Relaxed structures from a DFT study of the reaction SiH2Cl* → SiHCl* + H* (decomposition of an adsorbed fragment; the group's H moves to a surface Si atom that is three or more bonds from its site, and its Si atom bonds to a surface Si atom that is two bonds from its site) at the two atoms of one dimer (Si-SiH2Cl and Si-Cl) on otherwise clean Si(001)-2×1, with one P atom just under the site

They can include metastable forms and reference structures, such as a clean host or a free molecule. Learned potentials proposed many of the starting structures, and made any amorphous part.

A slab (Cl2H34PSi112, net moment 1 μB), relaxed in r2SCAN+rVV10 with the first 64 atoms held:
149
Lattice="15.3748 0 0 0 15.3748 0 0 0 25" pbc="T T F"
H 1.922 0.789 6
H 5.766 0.789 6
H 9.609 0.789 6
H 13.453 0.789 6
H 1.922 3.055 6
H 5.766 3.055 6
H 9.609 3.055 6
H 13.453 3.055 6
H 1.922 4.633 6
H 5.766 4.633 6
H 9.609 4.633 6
H 13.453 4.633 6
H 1.922 6.899 6
H 5.766 6.899 6
H 9.609 6.899 6
H 13.453 6.899 6
H 1.922 8.476 6
H 5.766 8.476 6
H 9.609 8.476 6
H 13.453 8.476 6
H 1.922 10.742 6
H 5.766 10.742 6
H 9.609 10.742 6
H 13.453 10.742 6
H 1.922 12.32 6
H 5.766 12.32 6
H 9.609 12.32 6
H 13.453 12.32 6
H 1.922 14.586 6
H 5.766 14.586 6
H 9.609 14.586 6
H 13.453 14.586 6
Si 1.922 1.922 6.968
Si 5.766 1.922 6.968
Si 9.609 1.922 6.968
Si 13.453 1.922 6.968
Si 1.922 5.766 6.968
Si 5.766 5.766 6.968
Si 9.609 5.766 6.968
Si 13.453 5.766 6.968
Si 1.922 9.609 6.968
Si 5.766 9.609 6.968
Si 9.609 9.609 6.968
Si 13.453 9.609 6.968
Si 1.922 13.453 6.968
Si 5.766 13.453 6.968
Si 9.609 13.453 6.968
Si 13.453 13.453 6.968
Si 0 1.922 8.327
Si 3.844 1.922 8.327
Si 7.687 1.922 8.327
Si 11.531 1.922 8.327
Si 0 5.766 8.327
Si 3.844 5.766 8.327
Si 7.687 5.766 8.327
Si 11.531 5.766 8.327
Si 0 9.609 8.327
Si 3.844 9.609 8.327
Si 7.687 9.609 8.327
Si 11.531 9.609 8.327
Si 0 13.453 8.327
Si 3.844 13.453 8.327
Si 7.687 13.453 8.327
Si 11.531 13.453 8.327
Si 3.855 -0.001 9.688
Si 7.63 0.001 9.691
Si 11.539 0.002 9.696
Si 15.309 0.001 9.688
Si 3.894 3.844 9.676
Si 7.672 3.841 9.673
Si 11.595 3.845 9.684
Si 15.361 3.844 9.684
Si 3.856 7.684 9.683
Si 7.634 7.689 9.668
Si 11.575 7.687 9.673
Si 15.326 7.687 9.684
Si 3.892 11.533 9.68
Si 7.67 11.532 9.687
Si 11.581 11.529 9.694
Si 15.348 11.531 9.688
Si 1.951 3.839 10.948
Si 9.628 3.829 10.939
Si 9.597 7.72 10.903
Si 1.941 11.532 10.945
Si 9.575 0.003 10.974
Si 1.902 7.684 10.957
Si 9.624 11.539 10.966
Si 1.889 15.372 10.951
Si 5.793 3.814 11.115
Si 13.485 3.839 11.141
Si 5.751 7.704 11.12
Si 13.443 7.693 11.142
Si 5.783 11.547 11.126
Si 5.736 15.366 11.141
Si 13.42 0.001 11.152
Si 13.472 11.529 11.152
Si 9.69 5.792 12.177
Si 1.919 1.92 12.275
Si 9.606 1.934 12.303
Si 1.958 5.756 12.276
Si 1.915 9.612 12.272
Si 9.63 9.603 12.259
Si 1.919 13.449 12.275
Si 9.608 13.456 12.305
Si 5.74 1.915 12.543
Si 5.755 5.754 12.483
Si 13.475 5.764 12.535
Si 5.727 9.623 12.519
Si 13.45 1.927 12.561
Si 13.446 9.606 12.563
Si 5.761 13.45 12.558
Si 13.449 13.453 12.561
P 7.857 5.756 13.575
Si 7.764 9.562 13.721
Si 0.107 1.818 13.81
Si 7.755 1.808 13.801
Si 3.728 2.029 13.809
Si 11.419 2.033 13.816
Si 3.774 5.647 13.837
Si 11.423 5.691 13.763
Si 0.131 5.861 13.803
Si 0.107 9.504 13.807
Si 3.726 9.728 13.801
Si 11.397 9.667 13.799
Si 3.733 13.346 13.804
Si 11.426 13.354 13.824
Si 7.785 13.549 13.819
Si 0.106 13.557 13.805
Si 1.007 3.837 14.542
Si 8.715 3.811 14.486
Si 2.879 7.688 14.526
Si 0.987 11.532 14.54
Si 2.859 15.372 14.54
Si 10.563 0.005 14.571
Si 8.7 11.536 14.562
Si 8.417 7.599 14.863
Si 10.831 7.658 14.905
Si 10.92 3.897 15.248
Si 0.66 7.682 15.249
Si 10.916 11.502 15.241
Si 8.325 0.006 15.257
Si 3.234 3.832 15.293
Si 3.214 11.536 15.271
Si 0.634 15.373 15.258
H 5.879 7.592 16.782
Si 7.285 7.125 16.863
Cl 11.421 7.626 16.898
Cl 7.214 5.06 17.081
H 7.946 7.687 18.061

A slab (Cl2H34PSi112, net moment 1 μB), relaxed in r2SCAN+rVV10 with the first 64 atoms held:
149
Lattice="15.3748 0 0 0 15.3748 0 0 0 25" pbc="T T F"
H 1.922 0.789 6
H 5.766 0.789 6
H 9.609 0.789 6
H 13.453 0.789 6
H 1.922 3.055 6
H 5.766 3.055 6
H 9.609 3.055 6
H 13.453 3.055 6
H 1.922 4.633 6
H 5.766 4.633 6
H 9.609 4.633 6
H 13.453 4.633 6
H 1.922 6.899 6
H 5.766 6.899 6
H 9.609 6.899 6
H 13.453 6.899 6
H 1.922 8.476 6
H 5.766 8.476 6
H 9.609 8.476 6
H 13.453 8.476 6
H 1.922 10.742 6
H 5.766 10.742 6
H 9.609 10.742 6
H 13.453 10.742 6
H 1.922 12.32 6
H 5.766 12.32 6
H 9.609 12.32 6
H 13.453 12.32 6
H 1.922 14.586 6
H 5.766 14.586 6
H 9.609 14.586 6
H 13.453 14.586 6
Si 1.922 1.922 6.968
Si 5.766 1.922 6.968
Si 9.609 1.922 6.968
Si 13.453 1.922 6.968
Si 1.922 5.766 6.968
Si 5.766 5.766 6.968
Si 9.609 5.766 6.968
Si 13.453 5.766 6.968
Si 1.922 9.609 6.968
Si 5.766 9.609 6.968
Si 9.609 9.609 6.968
Si 13.453 9.609 6.968
Si 1.922 13.453 6.968
Si 5.766 13.453 6.968
Si 9.609 13.453 6.968
Si 13.453 13.453 6.968
Si 0 1.922 8.327
Si 3.844 1.922 8.327
Si 7.687 1.922 8.327
Si 11.531 1.922 8.327
Si 0 5.766 8.327
Si 3.844 5.766 8.327
Si 7.687 5.766 8.327
Si 11.531 5.766 8.327
Si 0 9.609 8.327
Si 3.844 9.609 8.327
Si 7.687 9.609 8.327
Si 11.531 9.609 8.327
Si 0 13.453 8.327
Si 3.844 13.453 8.327
Si 7.687 13.453 8.327
Si 11.531 13.453 8.327
Si 3.901 0.001 9.678
Si 7.673 0.001 9.685
Si 11.579 0 9.693
Si 15.346 0.001 9.691
Si 3.868 3.847 9.69
Si 7.643 3.844 9.682
Si 11.556 3.844 9.686
Si 15.323 3.843 9.68
Si 3.895 7.685 9.674
Si 7.657 7.688 9.663
Si 11.582 7.684 9.684
Si 15.353 7.685 9.686
Si 3.862 11.532 9.687
Si 7.642 11.53 9.69
Si 11.55 11.53 9.687
Si 15.311 11.532 9.682
Si 1.948 0.004 10.938
Si 1.901 3.846 10.947
Si 1.949 7.688 10.943
Si 9.606 7.69 10.924
Si 1.89 11.536 10.941
Si 9.625 0.003 10.965
Si 9.592 3.82 10.953
Si 9.595 11.525 10.966
Si 5.789 0.008 11.127
Si 5.76 3.828 11.14
Si 13.44 3.83 11.134
Si 5.787 7.7 11.116
Si 13.472 7.682 11.14
Si 5.747 11.54 11.138
Si 13.428 11.536 11.144
Si 13.468 0.005 11.156
Si 9.63 5.765 12.222
Si 1.927 1.922 12.271
Si 9.63 1.915 12.304
Si 1.958 5.77 12.275
Si 1.917 9.612 12.265
Si 9.602 9.59 12.26
Si 9.63 13.449 12.283
Si 1.918 13.459 12.268
Si 5.798 5.777 12.516
Si 13.469 5.751 12.531
Si 5.741 9.61 12.53
Si 13.459 9.604 12.542
Si 5.753 13.468 12.54
Si 5.779 1.911 12.555
Si 13.439 1.929 12.571
Si 13.442 13.455 12.564
P 7.856 5.712 13.663
Si 7.778 9.566 13.745
Si 3.748 1.811 13.798
Si 11.409 1.886 13.828
Si 0.109 2.032 13.802
Si 7.796 2.085 13.812
Si 0.124 5.652 13.803
Si 11.418 5.72 13.755
Si 3.785 5.875 13.827
Si 3.729 9.504 13.797
Si 11.413 9.577 13.76
Si 0.106 9.716 13.806
Si 0.102 13.35 13.803
Si 7.783 13.453 13.779
Si 11.411 13.548 13.816
Si 3.734 13.572 13.802
Si 0.993 0.003 14.537
Si 2.88 3.841 14.54
Si 0.995 7.685 14.536
Si 2.858 11.539 14.533
Si 8.722 0.083 14.554
Si 10.757 11.54 14.83
Si 10.649 3.838 14.894
Si 8.358 7.589 14.909
Si 10.783 7.64 14.946
Si 8.456 11.501 14.899
Si 10.934 0.022 15.219
Si 8.247 3.969 15.229
Si 3.218 0.006 15.268
Si 0.654 3.842 15.262
Si 3.221 7.696 15.268
Si 0.636 11.534 15.256
H 6.009 6.497 16.693
Si 7.212 7.327 16.949
Cl 11.512 7.665 16.886
H 6.799 8.669 17.426
Cl 8.339 6.448 18.421

A slab (Cl2H34PSi112, net moment 1 μB), relaxed in r2SCAN+rVV10 with the first 64 atoms held:
149
Lattice="15.3748 0 0 0 15.3748 0 0 0 25" pbc="T T F"
H 1.922 0.789 6
H 5.766 0.789 6
H 9.609 0.789 6
H 13.453 0.789 6
H 1.922 3.055 6
H 5.766 3.055 6
H 9.609 3.055 6
H 13.453 3.055 6
H 1.922 4.633 6
H 5.766 4.633 6
H 9.609 4.633 6
H 13.453 4.633 6
H 1.922 6.899 6
H 5.766 6.899 6
H 9.609 6.899 6
H 13.453 6.899 6
H 1.922 8.476 6
H 5.766 8.476 6
H 9.609 8.476 6
H 13.453 8.476 6
H 1.922 10.742 6
H 5.766 10.742 6
H 9.609 10.742 6
H 13.453 10.742 6
H 1.922 12.32 6
H 5.766 12.32 6
H 9.609 12.32 6
H 13.453 12.32 6
H 1.922 14.586 6
H 5.766 14.586 6
H 9.609 14.586 6
H 13.453 14.586 6
Si 1.922 1.922 6.968
Si 5.766 1.922 6.968
Si 9.609 1.922 6.968
Si 13.453 1.922 6.968
Si 1.922 5.766 6.968
Si 5.766 5.766 6.968
Si 9.609 5.766 6.968
Si 13.453 5.766 6.968
Si 1.922 9.609 6.968
Si 5.766 9.609 6.968
Si 9.609 9.609 6.968
Si 13.453 9.609 6.968
Si 1.922 13.453 6.968
Si 5.766 13.453 6.968
Si 9.609 13.453 6.968
Si 13.453 13.453 6.968
Si 0 1.922 8.327
Si 3.844 1.922 8.327
Si 7.687 1.922 8.327
Si 11.531 1.922 8.327
Si 0 5.766 8.327
Si 3.844 5.766 8.327
Si 7.687 5.766 8.327
Si 11.531 5.766 8.327
Si 0 9.609 8.327
Si 3.844 9.609 8.327
Si 7.687 9.609 8.327
Si 11.531 9.609 8.327
Si 0 13.453 8.327
Si 3.844 13.453 8.327
Si 7.687 13.453 8.327
Si 11.531 13.453 8.327
Si 3.906 -0.001 9.681
Si 11.585 0 9.692
Si 15.35 0.001 9.692
Si 3.868 3.847 9.689
Si 7.642 3.844 9.682
Si 11.555 3.845 9.687
Si 15.321 3.844 9.682
Si 3.898 7.686 9.677
Si 7.657 7.689 9.665
Si 11.586 7.683 9.682
Si 15.356 7.686 9.686
Si 3.861 11.532 9.685
Si 7.63 11.53 9.685
Si 11.547 11.531 9.685
Si 15.312 11.533 9.679
Si 7.677 15.373 9.689
Si 1.951 0.003 10.939
Si 1.901 3.847 10.947
Si 1.951 7.69 10.943
Si 9.611 7.686 10.921
Si 1.89 11.536 10.939
Si 9.635 -0.001 10.967
Si 9.592 3.819 10.954
Si 9.585 11.527 10.951
Si 5.758 3.828 11.139
Si 13.437 3.832 11.138
Si 5.79 7.708 11.123
Si 13.474 7.682 11.139
Si 5.738 11.54 11.139
Si 13.426 11.538 11.136
Si 5.794 15.373 11.136
Si 13.471 0.007 11.157
Si 9.626 5.765 12.227
Si 9.568 9.592 12.245
Si 1.926 1.923 12.271
Si 9.625 1.911 12.303
Si 1.957 5.771 12.274
Si 1.916 9.614 12.265
Si 9.599 13.442 12.287
Si 1.919 13.457 12.268
Si 5.776 1.909 12.55
Si 5.796 5.778 12.511
Si 13.466 5.755 12.536
Si 5.756 9.619 12.541
Si 13.461 9.611 12.533
Si 13.437 1.93 12.575
Si 5.767 13.458 12.555
Si 13.445 13.452 12.558
P 7.847 5.721 13.663
Si 11.407 9.579 13.738
Si 3.747 1.811 13.797
Si 11.403 1.884 13.828
Si 0.109 2.034 13.803
Si 7.79 2.063 13.804
Si 0.125 5.654 13.804
Si 11.414 5.734 13.762
Si 3.784 5.878 13.825
Si 3.732 9.511 13.795
Si 7.791 9.649 13.769
Si 0.104 9.719 13.806
Si 0.103 13.348 13.804
Si 7.789 13.361 13.818
Si 3.736 13.567 13.802
Si 11.42 13.566 13.822
Si 0.991 0.003 14.537
Si 8.672 0.036 14.547
Si 2.886 3.843 14.54
Si 0.993 7.689 14.535
Si 2.851 11.54 14.536
Si 10.484 11.563 14.54
Si 10.629 3.842 14.876
Si 8.323 7.625 14.891
Si 10.745 7.659 14.942
Si 10.892 0.025 15.222
Si 8.235 3.96 15.22
Si 8.272 11.491 15.23
Si 3.216 0.003 15.263
Si 0.661 3.844 15.261
Si 3.22 7.701 15.262
Si 0.627 11.534 15.262
H 6.011 6.485 16.683
Si 7.209 7.321 16.943
Cl 11.486 7.716 16.876
H 6.79 8.646 17.458
Cl 8.357 6.412 18.381

A slab (Cl2H34PSi112, net moment 1 μB), relaxed in r2SCAN+rVV10 with the first 64 atoms held:
149
Lattice="15.3748 0 0 0 15.3748 0 0 0 25" pbc="T T F"
H 1.922 0.789 6
H 5.766 0.789 6
H 9.609 0.789 6
H 13.453 0.789 6
H 1.922 3.055 6
H 5.766 3.055 6
H 9.609 3.055 6
H 13.453 3.055 6
H 1.922 4.633 6
H 5.766 4.633 6
H 9.609 4.633 6
H 13.453 4.633 6
H 1.922 6.899 6
H 5.766 6.899 6
H 9.609 6.899 6
H 13.453 6.899 6
H 1.922 8.476 6
H 5.766 8.476 6
H 9.609 8.476 6
H 13.453 8.476 6
H 1.922 10.742 6
H 5.766 10.742 6
H 9.609 10.742 6
H 13.453 10.742 6
H 1.922 12.32 6
H 5.766 12.32 6
H 9.609 12.32 6
H 13.453 12.32 6
H 1.922 14.586 6
H 5.766 14.586 6
H 9.609 14.586 6
H 13.453 14.586 6
Si 1.922 1.922 6.968
Si 5.766 1.922 6.968
Si 9.609 1.922 6.968
Si 13.453 1.922 6.968
Si 1.922 5.766 6.968
Si 5.766 5.766 6.968
Si 9.609 5.766 6.968
Si 13.453 5.766 6.968
Si 1.922 9.609 6.968
Si 5.766 9.609 6.968
Si 9.609 9.609 6.968
Si 13.453 9.609 6.968
Si 1.922 13.453 6.968
Si 5.766 13.453 6.968
Si 9.609 13.453 6.968
Si 13.453 13.453 6.968
Si 0 1.922 8.327
Si 3.844 1.922 8.327
Si 7.687 1.922 8.327
Si 11.531 1.922 8.327
Si 0 5.766 8.327
Si 3.844 5.766 8.327
Si 7.687 5.766 8.327
Si 11.531 5.766 8.327
Si 0 9.609 8.327
Si 3.844 9.609 8.327
Si 7.687 9.609 8.327
Si 11.531 9.609 8.327
Si 0 13.453 8.327
Si 3.844 13.453 8.327
Si 7.687 13.453 8.327
Si 11.531 13.453 8.327
Si 3.88 0.002 9.69
Si 7.658 0.002 9.695
Si 11.557 0.005 9.71
Si 15.344 0 9.691
Si 3.857 3.842 9.678
Si 7.638 3.841 9.667
Si 11.592 3.837 9.663
Si 15.356 3.842 9.677
Si 3.872 7.689 9.674
Si 7.65 7.69 9.66
Si 11.605 7.694 9.668
Si 15.368 7.689 9.68
Si 3.863 11.529 9.694
Si 7.641 11.528 9.701
Si 11.539 11.525 9.704
Si 15.327 11.531 9.685
Si 9.617 3.799 10.888
Si 9.625 7.73 10.884
Si 1.928 0.001 10.964
Si 9.594 0.007 11.002
Si 1.919 3.845 10.972
Si 1.94 7.693 10.967
Si 1.901 11.536 10.961
Si 9.582 11.517 11.004
Si 5.775 0 11.143
Si 5.75 3.813 11.111
Si 13.469 3.832 11.112
Si 5.77 7.715 11.101
Si 13.489 7.697 11.125
Si 13.434 11.53 11.138
Si 13.458 0.002 11.153
Si 5.75 11.531 11.154
Si 9.716 5.767 12.085
Si 1.918 1.92 12.286
Si 9.583 1.956 12.315
Si 1.971 5.771 12.283
Si 1.908 9.617 12.281
Si 9.572 9.566 12.319
Si 9.59 13.45 12.331
Si 1.911 13.455 12.283
Si 5.732 5.767 12.445
Si 13.479 1.935 12.549
Si 13.535 5.76 12.49
Si 13.472 9.605 12.546
Si 5.729 1.925 12.559
Si 5.72 9.598 12.559
Si 13.471 13.448 12.556
Si 5.725 13.457 12.559
P 7.882 5.761 13.415
Si 11.471 5.756 13.657
Si 3.718 1.816 13.813
Si 0.119 2.035 13.817
Si 7.749 2.013 13.828
Si 11.427 1.967 13.774
Si 0.151 5.66 13.799
Si 3.776 5.875 13.837
Si 3.706 9.51 13.809
Si 7.736 9.505 13.833
Si 11.422 9.575 13.774
Si 0.106 9.718 13.815
Si 0.111 13.351 13.815
Si 11.439 13.447 13.808
Si 7.747 13.452 13.817
Si 3.71 13.564 13.814
Si 0.976 0.004 14.532
Si 2.886 3.849 14.537
Si 0.985 7.694 14.517
Si 2.849 11.537 14.532
Si 8.442 0.043 14.91
Si 10.75 0.029 14.883
Si 10.803 3.92 14.932
Si 8.398 4.076 14.904
Si 8.373 7.438 14.913
Si 10.788 7.609 14.899
Si 8.425 11.48 14.911
Si 10.736 11.501 14.896
Si 3.196 0.002 15.271
Si 0.66 3.854 15.268
Si 3.2 7.7 15.266
Si 0.63 11.534 15.267
H 11.265 4.005 16.347
Si 7.809 5.738 16.535
Cl 11.444 7.513 16.872
Cl 5.804 5.69 17.007
H 8.559 5.743 17.816

A slab (Cl2H34PSi112, net moment 1 μB), relaxed in r2SCAN+rVV10 with the first 64 atoms held:
149
Lattice="15.3748 0 0 0 15.3748 0 0 0 25" pbc="T T F"
H 1.922 0.789 6
H 5.766 0.789 6
H 9.609 0.789 6
H 13.453 0.789 6
H 1.922 3.055 6
H 5.766 3.055 6
H 9.609 3.055 6
H 13.453 3.055 6
H 1.922 4.633 6
H 5.766 4.633 6
H 9.609 4.633 6
H 13.453 4.633 6
H 1.922 6.899 6
H 5.766 6.899 6
H 9.609 6.899 6
H 13.453 6.899 6
H 1.922 8.476 6
H 5.766 8.476 6
H 9.609 8.476 6
H 13.453 8.476 6
H 1.922 10.742 6
H 5.766 10.742 6
H 9.609 10.742 6
H 13.453 10.742 6
H 1.922 12.32 6
H 5.766 12.32 6
H 9.609 12.32 6
H 13.453 12.32 6
H 1.922 14.586 6
H 5.766 14.586 6
H 9.609 14.586 6
H 13.453 14.586 6
Si 1.922 1.922 6.968
Si 5.766 1.922 6.968
Si 9.609 1.922 6.968
Si 13.453 1.922 6.968
Si 1.922 5.766 6.968
Si 5.766 5.766 6.968
Si 9.609 5.766 6.968
Si 13.453 5.766 6.968
Si 1.922 9.609 6.968
Si 5.766 9.609 6.968
Si 9.609 9.609 6.968
Si 13.453 9.609 6.968
Si 1.922 13.453 6.968
Si 5.766 13.453 6.968
Si 9.609 13.453 6.968
Si 13.453 13.453 6.968
Si 0 1.922 8.327
Si 3.844 1.922 8.327
Si 7.687 1.922 8.327
Si 11.531 1.922 8.327
Si 0 5.766 8.327
Si 3.844 5.766 8.327
Si 7.687 5.766 8.327
Si 11.531 5.766 8.327
Si 0 9.609 8.327
Si 3.844 9.609 8.327
Si 7.687 9.609 8.327
Si 11.531 9.609 8.327
Si 0 13.453 8.327
Si 3.844 13.453 8.327
Si 7.687 13.453 8.327
Si 11.531 13.453 8.327
Si 3.898 0.003 9.684
Si 7.655 0.002 9.689
Si 11.549 0.006 9.708
Si 15.338 0.002 9.694
Si 3.869 3.84 9.684
Si 7.661 3.837 9.675
Si 11.592 3.838 9.666
Si 15.345 3.844 9.681
Si 3.875 7.69 9.665
Si 7.659 7.691 9.659
Si 11.595 7.693 9.674
Si 15.34 7.687 9.683
Si 3.871 11.533 9.697
Si 7.649 11.531 9.696
Si 11.541 11.524 9.698
Si 15.323 11.529 9.686
Si 1.942 0.001 10.94
Si 9.633 3.797 10.913
Si 1.931 7.688 10.938
Si 9.621 7.716 10.901
Si 9.585 0.02 10.995
Si 1.918 3.846 10.964
Si 1.901 11.531 10.96
Si 9.588 11.511 10.997
Si 5.78 0.011 11.149
Si 5.766 3.799 11.114
Si 13.464 3.837 11.125
Si 5.77 7.718 11.086
Si 13.465 7.68 11.149
Si 13.432 11.525 11.137
Si 13.448 0.012 11.155
Si 5.762 11.552 11.153
Si 9.739 5.762 12.118
Si 1.923 1.915 12.279
Si 9.576 1.947 12.34
Si 1.93 5.78 12.275
Si 1.878 9.598 12.268
Si 9.572 9.568 12.314
Si 1.917 13.461 12.278
Si 9.566 13.452 12.298
Si 5.78 5.767 12.418
Si 13.467 5.745 12.536
Si 5.753 9.608 12.531
Si 13.449 13.45 12.543
Si 5.782 1.922 12.59
Si 13.43 1.939 12.562
Si 13.447 9.606 12.554
Si 5.763 13.476 12.574
P 7.887 5.746 13.42
Si 3.74 1.791 13.813
Si 0.096 2.024 13.801
Si 11.41 2.098 13.837
Si 11.42 5.647 13.755
Si 0.127 5.696 13.79
Si 3.799 5.802 13.775
Si 7.743 9.51 13.831
Si 3.724 9.579 13.752
Si 11.403 9.568 13.79
Si 0.099 9.671 13.804
Si 0.094 13.357 13.805
Si 11.418 13.441 13.787
Si 3.729 13.587 13.819
Si 7.785 13.557 13.836
Si 7.792 1.972 13.888
Si 0.978 0.004 14.546
Si 2.842 3.806 14.525
Si 2.808 11.577 14.53
Si 10.518 0.081 14.554
Si 8.501 4.055 14.919
Si 8.369 7.446 14.907
Si 10.786 7.586 14.91
Si 0.686 7.681 14.9
Si 8.399 11.52 14.872
Si 10.701 11.507 14.894
Si 3.072 7.691 15.001
Si 8.308 0.057 15.216
Si 0.633 3.856 15.217
Si 0.598 11.522 15.224
Si 3.202 0.004 15.291
Si 10.891 3.924 15.289
H 6.059 5.732 16.171
Si 7.543 5.718 16.351
H 3.631 7.7 16.382
Cl 11.406 7.58 16.892
Cl 7.927 5.759 18.366

A slab (Cl2H34PSi112, net moment 1 μB), relaxed in r2SCAN+rVV10 with the first 64 atoms held:
149
Lattice="15.3748 0 0 0 15.3748 0 0 0 25" pbc="T T F"
H 1.922 0.789 6
H 5.766 0.789 6
H 9.609 0.789 6
H 13.453 0.789 6
H 1.922 3.055 6
H 5.766 3.055 6
H 9.609 3.055 6
H 13.453 3.055 6
H 1.922 4.633 6
H 5.766 4.633 6
H 9.609 4.633 6
H 13.453 4.633 6
H 1.922 6.899 6
H 5.766 6.899 6
H 9.609 6.899 6
H 13.453 6.899 6
H 1.922 8.476 6
H 5.766 8.476 6
H 9.609 8.476 6
H 13.453 8.476 6
H 1.922 10.742 6
H 5.766 10.742 6
H 9.609 10.742 6
H 13.453 10.742 6
H 1.922 12.32 6
H 5.766 12.32 6
H 9.609 12.32 6
H 13.453 12.32 6
H 1.922 14.586 6
H 5.766 14.586 6
H 9.609 14.586 6
H 13.453 14.586 6
Si 1.922 1.922 6.968
Si 5.766 1.922 6.968
Si 9.609 1.922 6.968
Si 13.453 1.922 6.968
Si 1.922 5.766 6.968
Si 5.766 5.766 6.968
Si 9.609 5.766 6.968
Si 13.453 5.766 6.968
Si 1.922 9.609 6.968
Si 5.766 9.609 6.968
Si 9.609 9.609 6.968
Si 13.453 9.609 6.968
Si 1.922 13.453 6.968
Si 5.766 13.453 6.968
Si 9.609 13.453 6.968
Si 13.453 13.453 6.968
Si 0 1.922 8.327
Si 3.844 1.922 8.327
Si 7.687 1.922 8.327
Si 11.531 1.922 8.327
Si 0 5.766 8.327
Si 3.844 5.766 8.327
Si 7.687 5.766 8.327
Si 11.531 5.766 8.327
Si 0 9.609 8.327
Si 3.844 9.609 8.327
Si 7.687 9.609 8.327
Si 11.531 9.609 8.327
Si 0 13.453 8.327
Si 3.844 13.453 8.327
Si 7.687 13.453 8.327
Si 11.531 13.453 8.327
Si 3.892 0.001 9.691
Si 7.665 0 9.696
Si 11.566 0.006 9.708
Si 15.346 0.001 9.692
Si 3.855 3.842 9.678
Si 7.635 3.842 9.667
Si 11.583 3.836 9.666
Si 15.342 3.841 9.679
Si 3.885 7.691 9.674
Si 7.657 7.691 9.662
Si 11.609 7.693 9.667
Si 15.371 7.689 9.678
Si 3.861 11.53 9.694
Si 7.631 11.527 9.698
Si 11.533 11.525 9.704
Si 15.316 11.533 9.685
Si 9.607 3.797 10.893
Si 9.634 7.728 10.886
Si 1.936 0.001 10.956
Si 9.606 0.008 10.997
Si 1.911 3.845 10.962
Si 1.948 7.695 10.958
Si 1.893 11.538 10.954
Si 9.57 11.512 10.997
Si 5.746 3.814 11.113
Si 13.457 3.823 11.123
Si 5.781 7.723 11.111
Si 13.493 7.697 11.124
Si 13.423 11.54 11.142
Si 5.787 15.368 11.149
Si 13.464 0.002 11.157
Si 5.743 11.53 11.157
Si 9.717 5.766 12.087
Si 1.913 1.922 12.281
Si 9.594 1.949 12.317
Si 1.97 5.773 12.275
Si 1.913 9.618 12.275
Si 9.557 9.564 12.316
Si 9.587 13.446 12.322
Si 1.913 13.457 12.281
Si 5.743 5.768 12.446
Si 13.526 5.76 12.49
Si 13.471 9.609 12.537
Si 5.735 1.922 12.557
Si 13.445 1.927 12.568
Si 5.747 9.606 12.574
Si 5.749 13.452 12.569
Si 13.447 13.453 12.568
P 7.884 5.769 13.418
Si 11.467 5.755 13.665
Si 3.72 1.808 13.81
Si 11.394 1.885 13.813
Si 0.106 2.028 13.811
Si 7.744 2.024 13.836
Si 0.147 5.661 13.794
Si 3.779 5.875 13.832
Si 3.717 9.513 13.805
Si 11.427 9.571 13.768
Si 0.106 9.726 13.811
Si 7.768 13.35 13.84
Si 0.102 13.352 13.81
Si 3.72 13.562 13.811
Si 11.418 13.554 13.833
Si 7.764 9.592 13.864
Si 0.976 0.002 14.542
Si 2.88 3.845 14.53
Si 0.988 7.697 14.514
Si 2.851 11.538 14.543
Si 8.661 0.005 14.622
Si 10.505 11.546 14.585
Si 10.828 3.892 14.924
Si 8.425 4.084 14.904
Si 8.346 7.469 14.905
Si 10.762 7.613 14.899
Si 10.895 0.035 15.222
Si 8.286 11.479 15.244
Si 0.656 3.85 15.257
Si 3.204 7.701 15.259
Si 0.627 11.538 15.267
Si 3.201 15.373 15.273
H 11.271 4.002 16.345
Si 7.821 5.75 16.527
Cl 11.424 7.536 16.87
Cl 5.812 5.672 16.99
H 8.557 5.761 17.817
